Relaxed surfaces of La3RhO6 (R-3)

Miller indices refer to the conventional cell with roughly a = 10.2 Å, c = 10.5 Å. A slab's termination, or an adsorbate's site, needn't be the most stable one. Unless it was free, the lattice is the bulk crystal's, which may come from another functional.

A (10-11) slab (24 La, 48 O and 8 Rh atoms), relaxed in r2SCAN with the first 32 atoms held:
80
Lattice="6.8161 0 0 1.548 13.5441 0 0 0 29.0552" pbc="T T F"
O 0.43 2.247 12.011
O 4.996 3.757 12.025
O 1.204 9.019 12.011
O 5.77 10.529 12.025
La 2.641 3.357 12.164
La 3.415 10.129 12.164
O 2.54 5.71 12.919
O 3.314 12.482 12.919
La 4.955 5.987 13.106
La 5.729 12.759 13.106
O 4.535 1.545 13.52
O 5.309 8.317 13.52
La 6.582 2.679 14.269
La 7.356 9.452 14.269
O 2.092 3.475 14.536
O 6.636 5.103 14.519
O 2.866 10.247 14.536
O 7.41 11.875 14.519
Rh 1.86 5.555 14.931
Rh 2.634 12.327 14.931
O 0.854 0.863 15.326
O 3.9 6.006 15.343
O 1.628 7.635 15.326
O 4.674 12.778 15.343
La 3.181 1.658 15.593
La 3.955 8.43 15.593
O 5.228 2.792 16.342
O 6.002 9.564 16.342
La 5.582 5.123 16.756
La 6.356 11.895 16.756
O 1.18 5.399 16.944
O 1.954 12.171 16.944
O 5.119 5.414 8.302
O 5.893 12.186 8.302
O 2.747 6.71 8.779
O 3.521 13.482 8.779
La 4.176 0.852 8.915
La 4.95 7.624 8.915
Rh 3.287 4.922 9.01
Rh 4.061 11.694 9.01
O 3.816 3.185 9.146
O 4.59 9.957 9.146
O 6.15 1.772 9.737
O 6.924 8.544 9.737
La 6.208 4.115 9.918
La 6.982 10.887 9.918
O 1.657 4.572 10.219
O 2.431 11.344 10.219
La 1.016 0.173 10.922
La 1.79 6.945 10.922
O 3.32 1.192 11.176
O 6.274 6.451 11.165
O 4.094 7.964 11.176
O 7.048 13.223 11.165
Rh 5.281 1.701 11.605
Rh 6.055 8.473 11.605
La 0.299 0.978 17.663
La 1.073 7.75 17.663
O 4.759 0.598 17.942
O 2.496 2.115 17.85
O 5.533 7.37 17.942
O 3.27 8.887 17.85
Rh 4.495 2.632 18.316
Rh 5.269 9.404 18.316
La 1.889 4.255 18.777
O 4.26 4.666 18.786
La 2.663 11.027 18.777
O 5.034 11.438 18.786
O 6.496 3.151 18.884
O 7.27 9.923 18.884
O 1.875 6.475 19.504
O 2.649 13.248 19.504
La 3.284 0.253 19.834
La 4.058 7.026 19.834
O 3.646 2.552 20.273
O 4.42 9.324 20.273
La 5.391 3.795 20.906
La 6.165 10.567 20.906
O 4.973 5.748 21.47
O 5.747 12.52 21.47

A (0001) slab (36 La, 72 O and 12 Rh atoms), relaxed in r2SCAN:
120
Lattice="10.172 0 0 0 17.6185 0 0 0 26.0191" pbc="T T F"
Rh 0.021 17.561 7.979
O 8.336 0.305 8.459
O 0.837 15.883 8.539
O 1.105 1.405 8.628
O 9.009 4.419 8.748
O 1.834 5.536 8.749
O 4.434 16.43 8.688
O 9.516 7.548 8.78
O 3.96 13.229 8.807
O 6.956 14.439 8.758
O 5.86 6.942 8.987
O 3.043 9.061 8.99
O 6.311 10.427 8.989
La 5.982 0.359 9.223
La 2.424 3.496 9.416
La 1.876 13.754 9.444
La 6.854 4.968 9.511
La 3.596 6.942 9.602
La 7.435 8.472 9.618
La 0.819 9.159 9.563
La 4.197 10.976 9.636
La 7.496 12.29 9.562
La 9.231 2.361 9.698
Rh 10.159 5.861 9.708
Rh 5.122 14.71 9.703
La 8.647 15.637 9.702
La 2.547 17.244 9.745
O 4.009 1.523 9.967
O 4.444 4.505 9.999
O 6.845 2.539 10.063
O 9.03 10.44 10.131
O 1.725 11.501 10.083
O 9.596 13.488 10.127
O 6.397 16.191 10.623
O 0.575 4.053 10.712
O 3.279 15.11 10.731
O 8.39 6.205 10.771
O 1.182 7.177 10.791
O 5.694 13.071 10.846
Rh 5.077 2.876 11.085
Rh 0.013 11.792 11.159
O 9.005 16.198 11.941
O 9.517 1.724 11.952
O 3.899 7.39 11.954
O 6.905 8.491 11.962
O 4.472 10.568 11.98
O 1.848 17.321 11.992
O 3.22 3.182 12.072
O 6.258 4.357 12.074
O 0.67 10 12.125
O 5.715 1.179 12.177
O 8.318 12.092 12.167
O 1.225 13.233 12.16
La 0.829 3.519 12.933
La 7.711 6.333 12.949
La 6.677 16.589 12.865
Rh 0 0 13.01
La 4.245 5.266 13.019
La 1.626 7.756 12.976
Rh 5.086 8.809 13.01
La 8.546 9.863 13.043
La 5.927 12.353 13
La 2.658 15.118 12.962
La 7.514 2.5 13.057
La 2.461 11.285 13.07
La 9.343 14.099 13.087
La 3.495 1.029 13.154
O 4.457 16.439 13.842
O 8.947 4.386 13.859
O 1.854 5.527 13.852
O 9.503 7.618 13.895
O 3.914 13.262 13.945
O 6.952 14.436 13.947
O 8.324 0.297 14.027
O 5.7 7.05 14.039
O 1.167 1.42 14.078
O 3.267 9.128 14.057
O 6.273 10.228 14.065
O 0.655 15.895 14.067
Rh 10.159 5.826 14.86
Rh 5.095 14.742 14.934
O 4.478 4.547 15.173
O 8.99 10.441 15.228
O 1.782 11.413 15.248
O 6.893 2.509 15.288
O 9.597 13.566 15.307
O 3.775 1.427 15.396
O 0.576 4.131 15.892
O 8.447 6.117 15.936
O 1.142 7.178 15.888
O 5.728 13.113 16.02
O 3.327 15.079 15.956
O 6.163 16.096 16.052
La 7.625 0.374 16.274
La 1.525 1.981 16.317
Rh 5.05 2.908 16.316
Rh 0.013 11.757 16.311
La 0.941 15.257 16.321
La 5.975 6.642 16.384
La 2.737 9.147 16.401
La 6.576 10.677 16.417
La 2.676 5.328 16.457
La 9.353 8.459 16.456
La 3.318 12.651 16.508
La 8.296 3.864 16.575
La 7.748 14.123 16.603
La 4.19 17.26 16.796
O 3.861 7.191 17.031
O 7.129 8.557 17.03
O 4.312 10.677 17.032
O 6.212 4.39 17.212
O 0.656 10.07 17.239
O 5.738 1.188 17.331
O 3.216 3.18 17.261
O 8.338 12.083 17.27
O 1.163 13.199 17.271
O 9.067 16.214 17.391
O 9.335 1.735 17.48
O 1.836 17.313 17.56
Rh 10.151 0.057 18.04

A (0001) slab (36 La, 72 O and 12 Rh atoms), relaxed in r2SCAN:
120
Lattice="10.172 0 0 0 17.6185 0 0 0 26.0191" pbc="T T F"
Rh 0.012 17.549 8.007
O 8.315 0.324 8.52
O 0.861 15.85 8.551
O 1.095 1.412 8.668
O 9.007 4.442 8.743
O 1.816 5.539 8.748
O 4.455 16.422 8.713
O 9.512 7.552 8.779
O 3.969 13.239 8.803
O 6.951 14.438 8.77
O 5.857 6.951 8.991
O 3.048 9.063 8.987
O 6.318 10.431 8.985
La 5.987 0.363 9.304
La 2.419 3.487 9.422
La 6.855 4.978 9.512
La 1.875 13.755 9.455
La 3.592 6.941 9.602
La 7.437 8.477 9.618
La 0.824 9.164 9.559
La 4.203 10.982 9.631
La 7.506 12.292 9.562
La 9.225 2.361 9.687
Rh 10.16 5.865 9.705
Rh 5.128 14.703 9.713
La 8.656 15.647 9.714
La 2.535 17.234 9.726
O 3.991 1.531 9.987
O 4.438 4.518 10.009
O 6.839 2.566 10.073
O 9.033 10.439 10.134
O 1.734 11.494 10.096
O 9.6 13.487 10.138
O 0.574 4.065 10.709
O 3.293 15.098 10.742
O 6.394 16.153 10.664
O 8.402 6.206 10.777
O 1.186 7.184 10.788
O 5.692 13.054 10.839
Rh 5.071 2.889 11.09
Rh 0.016 11.789 11.164
O 9.514 1.724 11.95
O 3.899 7.396 11.953
O 6.903 8.491 11.963
O 4.478 10.56 11.976
O 9.002 16.198 11.954
O 1.841 17.31 11.982
O 5.722 1.169 12.149
O 3.213 3.194 12.073
O 6.254 4.367 12.079
O 0.671 9.997 12.128
O 8.32 12.089 12.168
O 1.229 13.231 12.165
La 0.824 3.522 12.93
La 6.684 16.586 12.899
Rh 0 0 13.01
La 4.239 5.272 13.019
La 7.705 6.334 12.954
La 1.623 7.759 12.974
Rh 5.086 8.809 13.01
La 8.549 9.86 13.045
La 5.933 12.346 13
La 2.66 15.119 12.968
La 3.488 1.033 13.12
La 7.512 2.5 13.051
La 2.467 11.284 13.065
La 9.348 14.096 13.089
O 8.943 4.388 13.854
O 1.852 5.53 13.851
O 9.501 7.621 13.891
O 3.918 13.252 13.94
O 6.959 14.424 13.946
O 4.45 16.45 13.87
O 8.331 0.308 14.037
O 5.694 7.059 14.043
O 1.17 1.421 14.065
O 3.269 9.128 14.056
O 6.273 10.223 14.066
O 0.658 15.894 14.069
Rh 10.156 5.829 14.855
Rh 5.101 14.73 14.93
O 4.481 4.564 15.18
O 8.986 10.435 15.231
O 1.77 11.413 15.242
O 6.879 2.52 15.277
O 9.598 13.554 15.31
O 3.778 1.465 15.355
O 0.572 4.132 15.881
O 8.438 6.125 15.923
O 1.139 7.179 15.885
O 3.333 15.052 15.947
O 5.734 13.101 16.01
O 6.182 16.087 16.032
La 7.637 0.385 16.293
La 1.516 1.971 16.305
Rh 5.044 2.915 16.307
Rh 0.012 11.753 16.314
La 0.947 15.258 16.332
La 5.969 6.637 16.389
La 2.735 9.141 16.401
La 6.58 10.678 16.418
La 2.667 5.326 16.458
La 9.348 8.454 16.46
La 3.317 12.64 16.507
La 8.297 3.864 16.564
La 7.753 14.131 16.597
La 4.185 17.255 16.715
O 3.855 7.188 17.034
O 7.124 8.555 17.032
O 4.316 10.668 17.028
O 3.221 3.18 17.249
O 6.204 4.38 17.216
O 0.66 10.066 17.24
O 5.717 1.196 17.306
O 8.356 12.08 17.271
O 1.165 13.177 17.276
O 9.077 16.206 17.351
O 9.312 1.769 17.468
O 1.857 17.295 17.499
Rh 10.16 0.07 18.012

A (10-11) slab (12 La, 24 O and 4 Rh atoms), relaxed in r2SCAN with the first 15 atoms held:
40
Lattice="6.8161 0 0 -0.774 6.772 0 0 0 28.3235" pbc="T T F"
Rh 5.268 5.905 11.84
O 5.309 1.039 12.278
O 3.291 5.405 12.292
La 3.955 3.11 12.432
O 1.628 2.743 13.186
La 1.08 5.11 13.373
O 5.54 5.197 13.787
La 4.955 0.33 14.536
O 2.54 0.109 14.786
O 3.9 2.551 14.803
Rh 1.86 2.085 15.198
O -0.18 1.618 15.593
O 1.18 4.061 15.61
La 5.582 3.839 15.86
O 4.222 5.744 16.609
La 5.502 1.512 7.939
O 3.388 1.095 8.197
O 4.617 3.504 8.394
Rh 2.629 2.966 8.755
O 0.546 2.511 8.915
O 1.926 4.836 8.961
La -0.382 4.786 9.252
O 5.012 6.708 9.785
La 2.658 6.591 10.262
O 2.84 2.179 10.555
La 0.526 1.894 11.334
O 0.424 6.364 11.317
O 6.003 4.003 11.38
La 1.901 5.84 17.117
O 2.128 1.455 17.164
La 6.526 0.982 17.995
O 5.231 3.058 18.059
O -0.36 5.482 18.182
Rh 4.415 4.97 18.562
O 2.449 4.375 18.87
O 4.45 0.107 18.954
La 3.217 2.183 19.211
O 0.879 1.995 19.786
La 0.065 4.062 19.997
O 4.698 4.091 20.386

A (21-34) slab (30 La, 60 O and 10 Rh atoms), relaxed in r2SCAN:
100
Lattice="6.8161 0 0 1.548 22.2228 0 0 0 24.3515" pbc="T T F"
La 4.667 10.121 7.946
O 0.628 6.831 8.028
O 2.453 9.596 8.006
O 6.249 12.018 7.958
La 7.171 14.136 7.997
O 2.533 14.613 8.034
O 4.812 18.112 7.997
O 5.525 3.171 8.114
La 2.744 17.011 8.122
O 6.499 20.75 8.122
O 7.168 16.65 8.241
O 2.695 0.562 8.269
La 5.039 0.937 8.343
La 0.632 4.529 8.288
Rh 6.748 18.716 8.272
Rh 2.54 7.48 8.4
O 1.97 19.218 8.4
La 4.203 20.488 8.371
O 2.828 5.525 8.578
O 4.513 7.987 8.612
O 3.946 11.582 9.715
O 1.705 3.106 9.822
La 4.039 4.013 9.802
O 5.683 14.319 9.83
La 6.33 7.552 9.948
O 6.699 0.482 9.955
La 1.759 10.479 10.009
Rh 5.88 12.226 9.958
O 6.17 10.16 10.07
O 1.083 12.882 10.097
La 3.363 13.936 10.143
O 6.026 19.118 10.141
Rh 1.937 1.043 10.181
O 1.898 8.047 10.166
O 3.316 16.43 10.229
O 6.125 5.225 10.29
La 5.741 16.755 10.281
O 3.981 1.561 10.422
La 8.132 20.363 10.418
O 3.682 21.172 10.548
O 3.3 5.092 11.883
O 7.408 16.271 11.893
La 1.101 4.005 11.997
O 4.973 7.778 11.995
O 5.258 12.569 11.954
O 2.43 18.938 12
La 5.623 1.22 12.075
O 1.209 1.509 12.141
La 4.776 19.787 12.085
Rh 5.268 5.713 12.176
O 2.511 9.918 12.21
Rh 2.634 16.825 12.176
La 4.913 10.207 12.277
La 7.309 13.863 12.266
O 5.564 3.649 12.356
La 2.619 7.422 12.355
O 2.838 14.712 12.351
O 6.827 21.081 12.398
O 7.236 6.335 12.468
O 4.676 17.379 12.459
O 1.586 12.477 13.804
O 6.555 9.865 13.929
La 3.953 13.287 13.933
O 4.412 6.202 14.061
La 6.343 16.895 14.071
O 1.952 17.219 14.122
O 1.822 3.38 14.185
Rh 1.783 10.384 14.17
O 6.058 14.532 14.211
La 1.905 19.714 14.208
La 1.961 0.948 14.342
O 4.366 1.267 14.282
O 4.186 20.767 14.255
La 4.207 3.875 14.403
O 3.837 10.945 14.397
Rh 6.205 21.424 14.393
La 6.498 7.414 14.549
O 2.015 8.321 14.53
O 6.402 19.331 14.521
O 8.138 22.067 14.636
O 6.023 3.44 15.74
O 0.892 5.902 15.773
Rh 1.18 3.947 15.951
La 5.497 10.49 16.009
La 1.066 13.162 15.981
O 3.298 14.431 15.952
La 3.088 6.898 16.063
O 1.025 10.865 16.082
Rh 5.336 14.934 16.079
O 4.917 17 16.111
O 5.011 8.256 16.238
O 5.585 12.9 16.229
La 2.524 16.638 16.23
O 1.267 1.831 16.346
O 3.092 4.596 16.323
O 2.735 19.037 16.318
La 5.869 1.306 16.405
O 7.272 15.538 16.354
La 4.913 19.514 16.355
O 5.835 21.632 16.393

A (21-31) slab (24 La, 48 O and 8 Rh atoms), relaxed in r2SCAN with the first 32 atoms held:
80
Lattice="6.8161 0 0 -2.322 14.3459 0 0 0 27.8206" pbc="T T F"
O 4.222 10.453 11.608
La -1.234 8.419 11.838
La -1.008 12.932 11.829
La 1.867 10.724 11.933
Rh 1.86 6.559 12.075
La 1.854 2.394 12.216
La 4.729 0.185 12.32
La 4.955 4.698 12.311
O 6.314 2.664 12.541
O 2.54 4.62 12.635
O -0.18 6.331 12.642
O -0.344 10.97 13.026
O 2.402 0.214 13.159
O 3.761 12.629 13.154
Rh 4.494 10.74 13.66
O 2.092 6.919 14.161
O 5.228 8.85 14.166
O 2.517 10.51 14.293
O 4.674 0.802 14.678
O 1.954 2.514 14.684
O 4.996 4.469 14.779
La 6.356 2.435 15.009
La -0.234 6.948 14.999
La 2.641 4.74 15.103
Rh 2.634 0.575 15.245
La 0.306 10.755 15.386
La 3.181 8.547 15.491
La 3.407 13.06 15.481
O 4.766 11.026 15.711
O 0.594 0.347 15.812
O 0.992 12.982 15.806
O 0.43 4.986 16.197
O 2.935 4.498 8.083
O -0.49 6.486 8.093
O 3.086 8.433 8.267
O 2.809 0.106 8.52
O 5.903 2.032 8.471
O 3.046 12.876 8.627
La 0.375 0.05 8.673
La 0.624 4.601 8.673
La 3.62 2.452 8.809
La 4.135 6.464 8.938
La 0.915 8.251 9.016
La 4.041 10.494 9.054
Rh 1.136 12.662 9.104
O 1.688 10.705 9.538
O -0.908 12.308 9.454
O -1.278 8.845 9.592
O 1.273 2.567 9.895
O 5.425 4.247 10.021
O 1.594 6.189 10.129
Rh 6.116 2.35 10.495
O -0.005 0.435 10.975
O 1.293 12.92 11.037
O 4.1 2.144 11.121
O 3.865 6.782 11.503
O 1.234 8.46 11.547
O 0.877 8.563 16.298
O 4.515 6.634 16.381
Rh 5.235 4.735 16.841
O 2.977 0.989 17.289
O 5.989 2.829 17.361
O 3.289 4.467 17.445
O 0.387 10.789 17.81
O 3.124 9.149 17.855
O 3.312 12.608 17.862
La 0.784 1.135 18.07
Rh 1.048 8.825 18.237
La 4.861 10.752 18.242
La 1.005 13.083 18.293
La 0.956 4.883 18.523
La 4.18 7.041 18.68
La 4.005 2.563 18.781
O -0.912 8.575 18.751
O 5.449 5.013 18.888
O 1.761 7.021 18.875
O -1.2 13.074 19.06
O 1.77 2.834 19.294
Rh 3.721 13.642 19.49
O 4.447 0.369 19.759

A (21-31) slab (48 La, 96 O and 16 Rh atoms), relaxed in r2SCAN:
160
Lattice="13.6322 0 0 -2.322 14.3459 0 0 0 28.3218" pbc="T T F"
O -0.994 12.776 8.142
Rh 11.1 13.93 8.152
O 8.844 10.243 8.542
O 2.14 10.497 8.549
O 5.578 12.437 8.548
O 11.561 -0.001 8.585
O 4.736 0.121 8.732
O 8.772 6.02 8.942
O 5.119 8.051 8.939
O 2.023 6.123 9.047
O 11.928 8.029 8.962
La 6.531 10.419 9.044
O 4.607 4.492 9.112
O 11.434 4.518 9.109
La -0.389 6.053 9.128
La -0.082 10.701 9.141
La 6.345 6.001 9.152
La 9.611 8.173 9.267
La 2.815 8.416 9.307
La 3.398 12.476 9.401
La 2.635 0.053 9.532
La 6.948 14.186 9.51
La 5.66 2.192 9.582
La 12.371 2.345 9.558
Rh 9.466 4.242 9.611
Rh 2.686 4.293 9.631
La 9.799 11.942 9.754
O 0.199 0.349 9.916
O 0.589 3.934 9.94
O 10.077 2.262 10.001
O 7.414 3.9 9.961
O 7.153 0.438 10.111
O 3.292 2.331 10.072
O 7.29 8.51 10.39
O 0.487 8.682 10.356
O 4.621 10.215 10.467
O 11.454 10.301 10.465
O 0.785 12.246 10.546
O 7.633 12.045 10.554
Rh 5.326 8.314 10.99
Rh 12.165 8.39 10.964
O -0.755 6.484 11.415
O 6.007 6.403 11.454
O 2.845 4.529 11.576
O 9.659 4.49 11.556
O 3.309 8.148 11.613
O 10.149 8.137 11.571
O 3.124 12.764 11.905
O 9.539 0.03 11.969
O 2.723 0.129 12.014
O 12.545 2.079 12.035
O 9.919 12.712 12.026
O 5.756 2.119 12.133
La 0.286 0.042 12.3
La 7.309 4.527 12.316
La 0.5 4.551 12.288
La 7.1 0.059 12.38
La 10.197 2.244 12.432
La 3.427 2.317 12.485
Rh 7.89 12.489 12.602
Rh 1.094 12.558 12.556
La 1.071 8.37 12.71
La 7.897 8.377 12.707
La 4.136 10.684 12.704
La 10.811 6.215 12.825
La 11.053 10.628 12.824
La 3.969 6.21 12.857
O -1.257 8.606 13.076
O 5.534 8.591 13.059
O 1.737 10.621 13.124
O 8.617 10.584 13.147
O -0.933 12.315 13.14
O 5.859 12.269 13.183
O 1.181 2.581 13.474
O 8.022 2.592 13.549
O 12.125 4.258 13.588
O 8.472 6.185 13.641
O 5.324 4.287 13.699
O 1.615 6.176 13.657
Rh 12.847 2.366 14.113
Rh 6.053 2.389 14.209
O -0.056 0.468 14.623
O 6.775 0.498 14.734
O 1.332 12.926 14.665
O 8.106 12.917 14.681
O 4.087 2.174 14.847
O 10.879 2.163 14.772
O 10.719 6.832 15.138
O 3.879 6.786 15.181
O 1.209 8.481 15.197
O 7.962 8.518 15.174
O 4.203 10.495 15.245
O 11.044 10.511 15.263
La 5.525 8.474 15.498
La -1.023 12.892 15.465
La 5.767 12.886 15.497
La -1.19 8.417 15.617
La 1.876 10.731 15.612
La 8.681 10.725 15.614
Rh 8.688 6.612 15.72
La 1.841 2.438 15.837
Rh 1.852 6.544 15.766
La 8.703 2.511 15.889
La 11.8 4.697 15.942
La 4.768 0.205 16.033
La 11.591 0.229 16.006
La 4.982 4.714 16.022
O 13.144 2.637 16.189
O 6.355 2.677 16.286
O 2.545 4.626 16.308
O 6.66 6.39 16.296
O 9.362 4.726 16.353
O -0.178 6.337 16.417
O 2.423 0.226 16.746
O -0.363 10.953 16.708
O 9.241 0.265 16.765
O 6.429 10.965 16.751
O 3.701 12.617 16.907
O 10.571 12.698 16.868
Rh 11.253 10.787 17.332
Rh 4.413 10.711 17.358
O 2.161 6.856 17.776
O 8.945 7.057 17.767
O 5.124 8.8 17.857
O 11.957 8.887 17.855
O 9.288 10.591 17.932
O 2.46 10.42 17.965
O 1.976 2.425 18.25
O 11.748 4.317 18.21
O 8.824 2.494 18.321
O 4.679 0.821 18.381
O 11.486 0.856 18.361
O 5.07 4.407 18.406
La 6.78 7.159 18.568
Rh 2.582 0.462 18.691
Rh 9.434 0.514 18.71
La -0.392 2.564 18.74
La 6.529 2.411 18.764
La 2.633 4.702 18.79
La 9.631 4.916 18.811
La -0.452 6.625 18.92
La 0.131 10.685 19.014
La 6.968 10.928 19.055
O 7.466 0.237 19.213
O 0.661 0.264 19.21
La 3.028 8.401 19.18
La 3.335 13.048 19.194
La 10.234 13.1 19.17
La 10.047 8.683 19.278
O 0.923 12.978 19.275
O 4.65 11.072 19.36
O 11.46 11.05 19.382
O 7.807 13.081 19.38
O 0.532 4.634 19.59
O 7.339 4.757 19.737
O 11.001 6.665 19.774
O 0.806 8.605 19.773
O 7.734 8.858 19.78
Rh 5.478 5.171 20.17
O 3.941 6.326 20.18
